Relaxed surfaces of Ge7Hf6Se7 (P4/nmm)

Miller indices refer to the conventional cell with roughly a = 3.7 Å, c = 55.4 Å. A slab's termination, or an adsorbate's site, needn't be the most stable one. Unless it was free, the lattice is the bulk crystal's, which may come from another functional.

A (105) slab (42 Ge, 36 Hf and 42 Se atoms), relaxed in r2SCAN+rVV10 with the first 59 atoms held:
120
Lattice="3.7061 0 0 0 58.2906 0 0 0 28.0689" pbc="T T F"
Hf 0.927 19.346 11.692
Se 0.927 31.045 11.706
Ge 2.78 42.905 11.773
Ge 2.78 8.4 11.93
Ge 0.927 25.653 11.852
Se 2.78 37.514 11.92
Ge 2.78 49.12 11.902
Se 0.927 54.795 11.851
Se 2.78 3.009 12.077
Hf 2.78 14.707 12.091
Hf 0.927 44.905 12.444
Hf 0.927 10.425 12.609
Se 0.927 22.124 12.623
Ge 2.78 33.985 12.691
Ge 0.927 16.732 12.77
Se 2.78 28.592 12.838
Se 2.78 51.738 12.78
Ge 2.78 57.771 12.849
Hf 2.78 40.292 12.851
Hf 2.78 5.785 13.008
Hf 0.927 36.011 13.371
Hf 0.927 1.504 13.527
Se 0.927 13.204 13.541
Ge 0.927 42.316 13.53
Ge 2.78 25.064 13.609
Se 0.927 48.349 13.598
Ge 0.927 7.811 13.687
Se 2.78 19.672 13.755
Hf 2.78 31.371 13.769
Hf 2.78 55.182 13.935
Hf 0.927 27.089 14.288
Se 0.927 38.787 14.301
Ge 0.927 33.396 14.448
Se 0.927 4.282 14.459
Ge 2.78 16.143 14.527
Se 2.78 45.291 14.528
Ge 0.927 50.967 14.476
Ge 0.927 57.182 14.606
Se 2.78 10.751 14.673
Hf 2.78 22.45 14.687
Hf 0.927 18.168 15.206
Se 0.927 29.867 15.219
Ge 2.78 41.727 15.287
Ge 2.78 7.222 15.444
Ge 0.927 24.475 15.366
Se 2.78 36.336 15.434
Ge 2.78 47.942 15.416
Se 0.927 53.617 15.365
Se 2.78 1.831 15.591
Hf 2.78 13.529 15.605
Hf 0.927 43.726 15.957
Hf 0.927 9.247 16.123
Se 0.927 20.946 16.137
Ge 2.78 32.807 16.205
Ge 0.927 15.554 16.284
Se 2.78 50.56 16.294
Se 2.78 27.414 16.351
Hf 2.78 39.114 16.365
Ge 2.78 56.592 16.362
Se 2.78 46.937 7.285
Ge 2.78 49.35 7.955
Ge 2.78 43.673 8.105
Se 2.78 38.661 8.372
Se 2.78 4.215 8.532
Se 2.78 54.388 8.723
Ge 2.78 34.952 9.013
Hf 0.927 45.951 8.976
Ge 2.78 0.554 9.201
Se 2.78 29.738 9.297
Hf 2.78 41.241 9.519
Se 0.927 48.9 9.649
Hf 2.78 6.723 9.795
Hf 0.927 37.254 9.834
Ge 0.927 43.367 9.859
Ge 0.927 53.077 9.934
Hf 0.927 2.792 9.987
Ge 2.78 26.028 10.039
Ge 0.927 8.799 10.096
Se 2.78 20.797 10.247
Hf 2.78 32.462 10.387
Hf 2.78 56.386 10.507
Hf 0.927 28.334 10.749
Ge 0.927 34.591 10.761
Ge 0.927 0.153 10.934
Ge 2.78 17.174 10.932
Se 0.927 39.887 10.882
Se 2.78 46.328 11.026
Se 0.927 5.35 11.077
Se 2.78 11.939 11.164
Hf 2.78 23.53 11.324
Hf 2.78 4.466 16.676
Hf 0.927 34.941 16.735
Hf 0.927 0.434 16.893
Se 0.927 12.096 17.076
Ge 0.927 41.23 17.103
Se 2.78 18.53 17.198
Ge 2.78 23.859 17.299
Hf 2.78 30.126 17.307
Se 0.927 45.85 17.333
Ge 0.927 6.579 17.361
Hf 2.78 54.078 17.35
Hf 0.927 25.991 17.67
Se 0.927 37.63 17.815
Ge 0.927 32.43 18.018
Se 0.927 2.986 18.074
Se 2.78 9.729 18.06
Ge 0.927 50.346 18.133
Ge 2.78 14.997 18.213
Hf 2.78 21.185 18.229
Ge 0.927 56.246 18.174
Hf 0.927 17.125 18.56
Se 0.927 28.718 18.758
Se 0.927 52.769 18.812
Ge 0.927 23.492 19.045
Hf 2.78 12.345 19.145
Ge 2.78 6.266 19.164
Hf 0.927 8.378 19.374
Se 0.927 19.764 19.675
Ge 0.927 14.642 19.961
Se 0.927 10.919 20.592

A (102) slab (42 Ge, 36 Hf and 42 Se atoms), relaxed in r2SCAN+rVV10 with the first 46 atoms held:
120
Lattice="3.7061 0 0 0 55.7615 0 0 0 26.102" pbc="T T F"
Hf 2.78 3.709 10.975
Se 0.927 19.16 11.178
Ge 2.78 47.006 11.173
Ge 0.927 5.799 11.256
Se 2.78 33.646 11.251
Hf 0.927 49.097 11.454
Ge 2.78 22.233 11.59
Hf 2.78 36.55 11.641
Se 2.78 8.872 11.668
Hf 0.927 24.349 11.874
Ge 0.927 38.667 11.924
Se 0.927 52.697 11.936
Hf 2.78 11.774 12.057
Ge 0.927 13.892 12.341
Se 0.927 27.254 12.263
Se 2.78 41.74 12.337
Ge 0.927 55.434 12.303
Se 0.927 2.443 12.675
Ge 2.78 30.327 12.675
Hf 2.78 44.644 12.726
Se 2.78 16.966 12.753
Hf 0.927 32.443 12.959
Ge 0.927 46.76 13.01
Ge 2.78 5.553 13.092
Hf 2.78 19.87 13.143
Se 0.927 35.347 13.349
Hf 0.927 7.669 13.376
Ge 0.927 21.987 13.427
Se 2.78 49.87 13.427
Se 0.927 10.573 13.765
Se 2.78 25.059 13.839
Ge 2.78 38.421 13.761
Ge 2.78 52.641 13.799
Hf 0.927 40.539 14.045
Ge 2.78 13.646 14.178
Hf 2.78 27.964 14.228
Se 2.78 55.377 14.166
Se 0.927 43.441 14.434
Hf 0.927 15.763 14.461
Ge 0.927 30.08 14.512
Hf 2.78 3.217 14.648
Ge 2.78 46.514 14.846
Ge 0.927 5.307 14.929
Se 0.927 18.667 14.851
Se 2.78 33.153 14.924
Hf 0.927 48.604 15.127
Se 0.927 52.037 7.302
Ge 2.78 47.344 7.406
Se 2.78 34.184 7.517
Ge 2.78 22.731 7.811
Se 2.78 9.388 7.961
Ge 0.927 38.95 8.096
Hf 0.927 49.485 8.102
Ge 0.927 0.688 8.188
Hf 2.78 36.825 8.273
Ge 0.927 14.174 8.508
Se 0.927 27.583 8.464
Hf 0.927 24.862 8.55
Se 2.78 42.341 8.551
Hf 2.78 12.045 8.692
Se 2.78 17.595 8.946
Ge 2.78 30.815 8.893
Ge 2.78 52.79 8.984
Se 0.927 2.994 9.174
Hf 0.927 33.047 9.244
Hf 2.78 44.983 9.236
Ge 0.927 47.072 9.212
Ge 2.78 6.061 9.449
Hf 2.78 20.288 9.592
Ge 0.927 22.41 9.604
Se 2.78 55.472 9.611
Hf 0.927 8.258 9.699
Se 0.927 35.767 9.83
Ge 2.78 38.96 9.917
Se 2.78 50.235 9.852
Se 0.927 10.991 10.25
Hf 0.927 41.138 10.226
Ge 2.78 14.192 10.328
Se 2.78 25.528 10.297
Hf 2.78 28.385 10.383
Hf 0.927 16.38 10.618
Ge 0.927 30.588 10.661
Se 0.927 43.895 10.854
Se 2.78 8.418 15.248
Ge 2.78 21.725 15.441
Hf 2.78 35.933 15.484
Hf 0.927 23.928 15.719
Se 0.927 26.785 15.805
Ge 0.927 38.121 15.774
Hf 2.78 11.175 15.876
Se 2.78 41.322 15.852
Ge 0.927 13.353 16.185
Se 0.927 2.078 16.25
Se 2.78 16.546 16.272
Hf 2.78 44.055 16.403
Ge 2.78 29.904 16.499
Hf 0.927 32.025 16.51
Se 0.927 52.603 16.491
Ge 0.927 46.252 16.653
Ge 2.78 5.241 16.89
Hf 0.927 7.33 16.866
Hf 2.78 19.266 16.858
Se 2.78 49.319 16.928
Ge 0.927 55.285 17.118
Ge 0.927 21.498 17.209
Se 0.927 34.718 17.156
Hf 0.927 40.268 17.41
Se 0.927 9.972 17.551
Se 2.78 24.73 17.638
Hf 2.78 27.451 17.552
Ge 2.78 38.139 17.594
Hf 0.927 15.488 17.829
Ge 2.78 51.625 17.914
Hf 2.78 2.828 18
Ge 2.78 13.363 18.006
Se 0.927 42.925 18.141
Ge 0.927 29.582 18.291
Se 0.927 18.129 18.585
Ge 0.927 4.969 18.696
Se 2.78 0.276 18.8

A (103) slab (42 Ge, 36 Hf and 42 Se atoms), relaxed in r2SCAN+rVV10 with the first 53 atoms held:
120
Lattice="3.7061 0 0 0 56.374 0 0 0 27.692" pbc="T T F"
Ge 2.78 38.917 11.514
Se 0.927 2.355 11.72
Hf 2.78 11.707 11.711
Ge 0.927 30.545 11.72
Ge 2.78 22.174 11.926
Hf 0.927 41.012 11.936
Se 2.78 50.364 11.927
Ge 0.927 13.802 12.132
Ge 2.78 5.432 12.338
Hf 0.927 24.268 12.347
Se 2.78 33.585 12.332
Se 0.927 43.882 12.513
Ge 2.78 53.104 12.478
Se 2.78 16.842 12.744
Hf 0.927 7.525 12.759
Se 0.927 27.14 12.925
Hf 2.78 36.458 12.91
Se 2.78 55.811 13.023
Ge 2.78 46.922 13.125
Se 0.927 10.397 13.337
Hf 2.78 19.715 13.322
Ge 0.927 38.552 13.331
Ge 2.78 30.18 13.537
Hf 0.927 48.99 13.541
Hf 2.78 2.999 13.739
Ge 0.927 21.809 13.743
Ge 2.78 13.437 13.949
Se 2.78 41.591 13.942
Hf 0.927 32.273 13.958
Ge 0.927 5.066 14.155
Se 0.927 52.551 14.257
Hf 0.927 15.53 14.37
Se 2.78 24.848 14.354
Se 0.927 35.146 14.536
Hf 2.78 44.464 14.52
Se 2.78 8.106 14.767
Ge 0.927 55.258 14.802
Se 0.927 18.404 14.948
Hf 2.78 27.721 14.932
Ge 0.927 46.557 14.941
Ge 2.78 38.186 15.148
Hf 2.78 10.976 15.344
Se 0.927 1.624 15.353
Ge 0.927 29.814 15.353
Ge 2.78 21.443 15.56
Hf 0.927 40.281 15.569
Se 2.78 49.633 15.56
Ge 0.927 13.071 15.766
Ge 2.78 4.701 15.972
Hf 0.927 23.537 15.981
Se 2.78 32.854 15.965
Se 0.927 43.151 16.146
Ge 2.78 52.373 16.111
Se 2.78 9.557 7.449
Se 2.78 50.374 8.12
Ge 0.927 14.302 8.324
Hf 2.78 12.188 8.368
Ge 2.78 52.864 8.427
Ge 2.78 6.026 8.58
Se 2.78 1.553 8.666
Se 2.78 34.279 8.71
Se 2.78 17.666 9.047
Hf 0.927 8.338 9.082
Ge 2.78 47.294 9.374
Hf 2.78 36.967 9.612
Ge 0.927 39.067 9.645
Se 0.927 11.021 9.848
Ge 2.78 30.686 9.876
Hf 0.927 49.684 9.942
Ge 0.927 0.406 10.029
Hf 2.78 20.256 10.012
Ge 0.927 22.361 10.065
Hf 2.78 3.754 10.192
Ge 2.78 14.201 10.155
Se 0.927 52.662 10.156
Hf 0.927 33.033 10.322
Se 2.78 42.318 10.305
Ge 0.927 5.846 10.351
Hf 0.927 16.354 10.608
Se 2.78 25.601 10.73
Se 0.927 35.759 11.049
Hf 2.78 45.036 11.048
Se 2.78 8.798 11.126
Ge 0.927 47.212 11.146
Se 0.927 19.036 11.451
Hf 2.78 28.356 11.461
Hf 0.927 6.917 16.217
Se 2.78 16.211 16.242
Se 0.927 26.471 16.568
Hf 2.78 35.597 16.712
Ge 2.78 46.246 16.95
Se 0.927 9.646 16.966
Hf 2.78 18.897 17.086
Ge 0.927 37.778 17.127
Hf 0.927 48.479 17.054
Se 2.78 55.044 17.121
Hf 2.78 2.341 17.293
Ge 2.78 29.475 17.351
Se 2.78 40.979 17.437
Ge 0.927 21.054 17.544
Hf 0.927 31.621 17.458
Ge 2.78 12.884 17.627
Hf 0.927 14.991 17.679
Ge 0.927 4.623 17.805
Se 2.78 24.251 17.84
Se 0.927 51.006 17.902
Hf 2.78 43.708 18.167
Se 0.927 34.306 18.287
Se 0.927 17.583 18.645
Hf 2.78 26.967 18.598
Ge 0.927 46.067 18.708
Hf 0.927 39.808 18.91
Ge 0.927 55.189 18.866
Se 0.927 1.363 18.968
Ge 2.78 37.685 18.954
Ge 0.927 29.319 19.133
Hf 0.927 23.082 19.319
Ge 2.78 20.964 19.371
Se 0.927 42.47 19.791
Se 0.927 25.734 20.218
